Relaxed surfaces of Ba2Ti2Si3O12 (P213)

Miller indices refer to the conventional cell with roughly a = 9.9 Å. A slab's termination, or an adsorbate's site, needn't be the most stable one. Unless it was free, the lattice is the bulk crystal's, which may come from another functional.

A (110) slab (24 Ba, 144 O, 36 Si and 24 Ti atoms), relaxed in r2SCAN with the first 56 atoms held:
228
Lattice="9.9906 0 0 0 14.1288 0 0 0 36.6139" pbc="T T F"
O 9.799 7.523 15.709
O 3.044 10.084 15.716
O 5.73 7.28 16.047
O 1.509 3.09 16.066
Si 9.519 6.01 16.205
Ba 2.964 7.064 16.215
O 7.688 1.601 16.448
Si 5.467 13.479 16.61
O 7.994 5.68 16.663
O 4.519 12.152 16.759
O 7.709 9.001 16.88
O 6.992 13.021 16.94
Ti 8.599 0 17.119
O 5.471 4.736 17.111
O 0.048 10.006 17.099
Si 6.288 8.294 17.19
O 5.244 9.553 17.271
O 0.249 1.043 17.371
O 5.043 0.591 17.543
Si 1.292 2.302 17.452
O 0.476 5.861 17.532
Ti 3.603 10.597 17.524
O 1.997 11.705 17.703
O 2.713 1.596 17.763
O 9.515 12.573 17.883
O 2.998 4.917 17.979
Si 0.472 11.246 18.032
O 2.693 8.996 18.195
Ba 7.96 3.532 18.427
Si 4.523 4.587 18.437
O 0.735 3.316 18.595
O 6.505 7.507 18.577
O 8.039 0.512 18.927
O 4.804 3.073 18.934
Ti 4.137 1.213 19.087
Ti 1.392 5.096 19.087
Ba 9.305 8.034 19.087
Ba 7.026 11.257 19.087
O 4.26 11.089 19.303
O 0.192 10.75 19.546
O 3.486 13.618 19.53
O 1.951 6.904 19.6
O 4.947 5.52 19.678
Si 2.784 8.312 19.667
Ba 0.686 0 20.057
O 9.742 5.348 20.13
O 4.321 8.166 20.121
O 5.669 1.033 20.189
Si 7.207 0.58 20.335
Ti 5.853 7.064 20.301
Si 3.703 12.232 20.317
O 2.931 1.749 20.565
O 2.302 4.425 20.688
O 7.277 5.74 20.683
O 7.06 8.542 20.836
O 2.065 9.119 20.87
O 0.263 3.12 7.406
O 6.94 12.312 7.618
Ba 2.202 5.395 7.999
O 4.596 6.951 7.995
O 9.629 11.877 8.02
O 9.771 6.384 8.346
Si 8.081 11.374 8.338
O 9.669 0.4 8.415
Ti 9.242 2.287 8.433
O 7.367 2.577 8.401
O 5.407 0.665 8.513
Ba 4.542 9.521 8.538
O 3.3 3.042 8.781
O 2.063 9.636 8.838
O 7.643 9.951 8.792
Ba 2.658 0.594 9.003
Ti 6.405 13.329 9.104
Si 9.625 13.095 9.158
Si 5.364 6.514 9.331
Si 6.329 1.79 9.356
O 7.007 6.329 9.36
Ti 8.86 6.816 9.684
O 8.155 12.46 9.756
O 5.291 12.189 9.906
O 4.685 5.165 9.962
O 9.776 2.825 10.142
O 7.181 0.619 10.186
O 9.928 8.385 10.242
Si 1.381 9.228 10.2
O 5.502 2.654 10.397
Ti 3.718 3.562 10.398
O 5.082 7.751 10.403
O 0.615 13.212 10.4
O 1.931 4.566 10.524
O 9.429 5.384 10.844
Si 0.456 4.097 10.957
O 3.016 12.458 10.968
O 2.685 1.915 11.137
O 2.37 8.258 11.073
O 0.965 10.542 11.187
Si 4.44 11.78 11.291
O 4.446 10.184 11.353
Ba 8.28 10.109 11.453
Ba 6.812 4.634 11.716
O 7.969 7.444 11.829
Ti 4.096 8.246 11.927
Ti 1.452 12.178 11.993
Ba 9.333 0.963 12.191
O 4.26 3.914 12.425
O 0.317 3.598 12.485
O 3.835 6.518 12.539
Si 2.791 1.248 12.605
O 5.191 12.445 12.553
O 1.821 14.054 12.742
Ba 0.694 7.065 12.846
O 4.367 0.886 12.851
O 5.762 8.455 12.994
O 9.754 12.325 13.01
Si 7.165 7.67 13.206
Si 3.733 5.119 13.331
Ti 5.826 14.073 13.413
O 2.368 11.462 13.549
O 3.076 8.809 13.57
O 7.349 12.927 13.627
O 7.01 1.428 13.748
O 2.274 2.146 13.859
O 2.216 4.996 13.919
O 7.042 6.212 13.929
O 8.023 8.754 14.068
Ti 0.894 3.571 14.331
Si 2.263 9.997 14.281
Si 8.746 12.459 14.295
O 0.706 9.572 14.392
O 9.312 2.405 14.496
Ba 5.709 10.505 14.6
O 4.619 5.192 14.714
Si 7.769 2.288 14.949
O 6.93 3.677 15.041
O 9.908 5.052 14.965
O 8.451 11.072 15.047
O 5.121 13.962 15.094
O 9.306 13.584 15.336
Ti 9.163 9.348 15.535
Ba 4.305 2.645 15.608
Ti 6.361 5.495 15.552
Ba 2.005 13.487 15.555
O 2.276 11.912 21
O 7.287 13.242 21.01
O 7.986 1.748 21.135
Si 2.206 2.956 21.387
Si 8.71 5.481 21.389
Ti 0.915 10.59 21.425
O 0.662 2.471 21.518
O 4.755 12.331 21.562
Ba 5.644 3.605 21.739
O 9.353 9.526 21.655
Si 7.792 9.352 22.006
O 9.968 12.192 22.014
O 7.021 10.793 22.073
O 8.512 4.07 22.159
O 5.146 6.841 22.213
O 9.28 6.64 22.361
Ti 9.107 2.372 22.59
Ti 6.365 12.562 22.595
Ba 2.063 6.267 22.669
Ba 4.405 9.495 22.692
O 2.962 3.045 22.819
O 9.92 0.506 23.033
O 1.655 10.192 23.207
O 5.696 0.094 23.315
Ba 3.015 0.269 23.283
Si 9.54 13.082 23.275
O 7.546 8.632 23.425
Si 5.506 6.349 23.732
O 7.981 12.869 23.679
O 7.621 1.913 23.812
O 4.545 5.042 23.943
O 7.068 5.95 23.885
O 5.517 11.636 24.111
O 9.942 3.034 24.212
Ti 8.528 7.089 24.164
Si 6.242 1.265 24.311
O 5.049 2.348 24.294
O 0.026 8.438 24.439
Si 1.438 9.199 24.462
O 0.372 12.634 24.631
O 5.184 7.59 24.72
O 2.604 8.105 24.654
Ti 3.611 3.55 24.801
O 1.99 4.616 24.873
O 9.701 5.72 24.869
Ba 8.16 10.594 25.029
Si 0.421 4.285 25.096
O 3.157 12.418 25.187
Si 4.538 11.574 25.415
O 2.59 1.9 25.472
O 4.311 10.008 25.644
O 6.565 0.716 25.834
O 1.383 10.14 25.85
Ba 9.233 1.124 25.855
O 8.013 7.708 25.903
Ti 1.424 12.323 26.19
Ti 4.332 8.168 26.261
O 4.063 3.91 26.514
O 0.094 3.886 26.661
O 5.399 12.182 26.684
O 1.491 14.057 26.7
O 3.785 6.491 26.804
Si 2.533 1.194 26.932
Ba 0.853 6.984 27.023
O 9.689 11.79 27.1
Ti 5.569 13.986 27.185
Si 7.48 8.16 27.358
O 5.86 8.391 27.378
Si 1.939 10.004 27.443
O 3.953 0.657 27.456
O 8.044 9.753 27.53
Si 3.892 5.098 27.646
O 2.901 8.758 27.578
O 2.398 11.521 27.659
O 1.758 2.013 28.099
Si 9.276 10.686 28.246
Ti 1.022 3.683 28.284
O 2.338 4.986 28.273
O 0.585 9.65 28.321
O 8.133 7.212 28.459
O 6.42 13.743 28.622
O 5.044 5.02 28.722
Ba 6.2 11.195 29.082
Ba 7.381 5.045 29.338
O 9.775 3.946 29.429
O 8.592 11.212 29.556

A (210) slab (24 Ba, 144 O, 36 Si and 24 Ti atoms), relaxed in r2SCAN with the first 116 atoms held:
228
Lattice="9.9906 0 0 0 22.3396 0 0 0 31.0202" pbc="T T F"
O 7.277 9.409 12.137
Ti 5.853 10.786 12.193
Si 9.519 2.145 12.442
O 9.799 3.738 12.45
Ba 5.681 7.009 12.356
O 4.321 11.888 12.371
Ba 7.026 15.147 12.368
O 4.26 14.919 12.52
O 2.713 19.804 12.524
Si 1.292 20.573 12.453
O 0.192 14.521 12.643
O 5.73 3.4 12.694
Si 8.698 8.891 12.709
O 7.994 1.687 12.773
Ba 2.964 3.142 12.785
O 5.471 0.65 12.899
Ti 9.133 5.551 12.893
O 8.481 7.326 13.018
O 7.06 12.019 13.169
O 3.044 6.165 13.267
O 8.039 18.409 13.286
O 2.065 12.555 13.383
O 3.486 17.247 13.535
O 0.476 1.584 13.654
Ti 4.137 19.023 13.66
O 2.998 0.547 13.78
Si 3.703 15.683 13.843
Ba 7.96 21.431 13.767
O 5.187 10.052 13.909
O 0.735 21.174 13.858
O 7.709 4.769 14.028
O 9.256 9.654 14.033
Si 4.523 0.089 14.11
Si 6.288 4.001 14.099
O 4.804 20.836 14.102
Ba 2.031 9.427 14.184
O 9.316 12.686 14.182
Ba 0.686 17.565 14.196
Ti 0.858 13.787 14.359
O 2.282 15.165 14.415
O 5.244 5.17 14.575
O 0.048 5.653 14.554
Si 7.779 12.404 14.565
Si 7.207 18.028 14.643
O 5.669 18.504 14.648
O 7.297 16.414 14.826
Ti 1.392 0.366 14.888
O 4.519 7.797 14.91
Ti 3.603 6.079 15.144
O 6.947 13.718 15.075
O 4.747 15.362 15.063
O 6.505 2.815 15.166
Si 5.467 9.103 15.188
Ba 4.309 12.484 15.203
O 2.931 19.064 15.231
O 2.693 4.349 15.274
O 6.992 8.564 15.356
O 9.942 15.055 15.438
O 4.947 0.582 15.582
O 1.997 7.074 15.664
O 7.688 11.289 15.746
Ba 9.305 3.154 15.817
Si 0.472 6.535 15.832
O 7.926 18.914 15.789
O 1.951 1.919 15.945
Ti 8.599 9.558 15.877
O 1.509 12.822 15.855
O 9.742 0.276 15.957
O 9.515 7.841 16.11
Ti 6.387 15.271 16.133
O 2.302 21.563 16.194
O 0.249 10.468 16.446
O 0.674 19.474 16.372
Si 2.211 19.95 16.377
Si 2.784 3.234 16.455
O 5.043 9.984 16.466
O 7.277 0.473 16.605
Ti 5.853 1.85 16.661
O 4.321 2.952 16.839
Ba 7.026 6.211 16.836
Ba 5.681 20.412 16.824
Si 1.292 11.637 16.921
Si 9.519 15.549 16.91
O 9.799 17.141 16.918
O 4.26 5.984 16.987
O 2.713 10.868 16.992
O 0.192 5.585 17.111
O 7.994 15.091 17.241
O 5.73 16.804 17.162
Si 8.698 22.295 17.177
Ba 2.964 16.546 17.253
O 5.471 14.054 17.367
Ti 9.133 18.955 17.36
O 8.481 20.73 17.486
O 7.06 3.083 17.637
O 3.044 19.569 17.734
O 8.039 9.473 17.754
O 2.065 3.619 17.851
O 3.486 8.311 18.002
Ti 4.137 10.087 18.128
O 0.476 14.988 18.122
Ba 7.96 12.496 18.235
O 2.998 13.951 18.248
Si 3.703 6.747 18.311
O 0.735 12.238 18.326
O 5.187 1.116 18.377
O 9.256 0.718 18.501
O 7.709 18.173 18.496
O 9.316 3.75 18.649
O 4.804 11.9 18.57
Si 4.523 13.493 18.578
Si 6.288 17.405 18.567
Ba 2.031 0.491 18.652
Ba 0.686 8.629 18.664
Ti 0.858 4.852 18.827
O 2.282 6.229 18.883
O 4.108 9.159 7.787
Ba 4.093 11.583 7.821
Ba 7.044 1.575 7.973
O 3.283 6.482 8.024
O 4.665 1.556 8.103
O 6.267 12.396 8.194
O 6.937 21.448 8.483
Si 3.527 8.008 8.674
O 8.304 4.434 8.774
O 3.387 3.744 9.068
O 2.228 1.372 9.212
Si 3.747 2.132 9.247
O 1.996 8.544 9.215
Ti 4.068 5.499 9.37
O 5.109 18.92 9.435
O 9.337 22.056 9.357
Ba 0.577 4.375 9.691
O 5.83 5.197 9.713
Si 6.118 12.808 9.724
Si 7.816 21.445 9.793
O 4.759 13.735 9.855
Ti 0.861 0.447 10.028
Si 7.302 4.515 10.023
O 4.369 7.456 9.975
O 9.834 14.657 10.074
O 6.998 2.935 10.35
Ba 4.553 21.027 10.389
O 5.818 11.248 10.46
O 4.748 16.477 10.502
O 7.287 13.412 10.602
Si 5.462 17.958 10.628
O 7.036 0.256 10.735
O 4.392 1.871 10.742
O 7.959 20.143 10.748
Ti 1.492 9.212 10.794
O 2.466 13.297 10.834
Ti 3.657 15.024 10.766
O 2.873 5.476 10.864
O 7.076 17.565 10.855
O 0.122 1.806 10.957
Ba 9.513 12.472 11.076
O 2.043 15.881 11.075
O 7.93 5.337 11.295
Si 0.464 15.47 11.264
O 1.53 21.716 11.273
O 2.128 10.791 11.386
O 9.805 9.169 11.502
Ti 8.571 18.45 11.502
Ti 6.29 1.78 11.643
O 9.624 16.888 11.613
O 0.649 6.183 11.827
O 2.431 8.114 11.9
Si 2.211 6.479 11.953
Si 2.799 12.251 11.967
O 5.096 18.776 12.026
O 0.139 19.525 12.028
O 5.134 18.452 18.993
O 0.101 19.201 18.994
Si 7.794 3.387 19.054
O 7.427 7.523 19.12
Si 7.207 9.159 19.067
O 5.644 9.455 19.193
Ti 1.294 13.858 19.378
O 4.629 21.09 19.407
O 4.809 6.469 19.518
Ti 3.575 19.528 19.519
O 7.123 4.846 19.634
O 2.935 10.3 19.726
O 6.526 16.262 19.747
Si 5.459 0.168 19.756
Ba 4.518 3.166 19.944
O 7.039 22.096 19.945
O 5.117 13.832 20.063
O 7.462 2.34 20.186
Ti 6.488 6.426 20.226
O 7.868 10.161 20.157
O 2.081 20.413 20.165
Ti 8.653 0.613 20.254
O 9.388 13.767 20.278
O 2.041 15.382 20.285
O 2.964 17.834 20.272
O 2.292 2.225 20.419
Si 0.467 20.019 20.393
O 9.743 21.5 20.518
O 0.822 4.389 20.56
Ba 9.549 16.951 20.632
O 2.003 12.703 20.67
O 4.838 0.981 20.947
O 9.364 8.182 21.045
Si 2.307 11.123 20.998
Ti 5.857 15.191 20.992
O 9.755 1.903 21.165
Si 2.82 16.533 21.227
Si 1.123 2.829 21.297
O 0.835 10.441 21.307
Ba 5.572 11.263 21.329
Ti 9.063 10.139 21.65
O 0.114 19.057 21.585
O 4.342 15.921 21.664
O 6.991 7.093 21.806
Si 8.743 13.506 21.773
O 7.223 14.266 21.808
O 8.382 11.893 21.952
O 3.309 11.204 22.246
Si 8.522 7.63 22.347
O 1.942 16.53 22.537
O 1.272 3.242 22.826
O 9.66 14.082 22.917
O 8.279 9.155 22.996
Ba 2.049 14.063 23.047
Ba 9.088 4.055 23.199
O 9.103 6.479 23.233
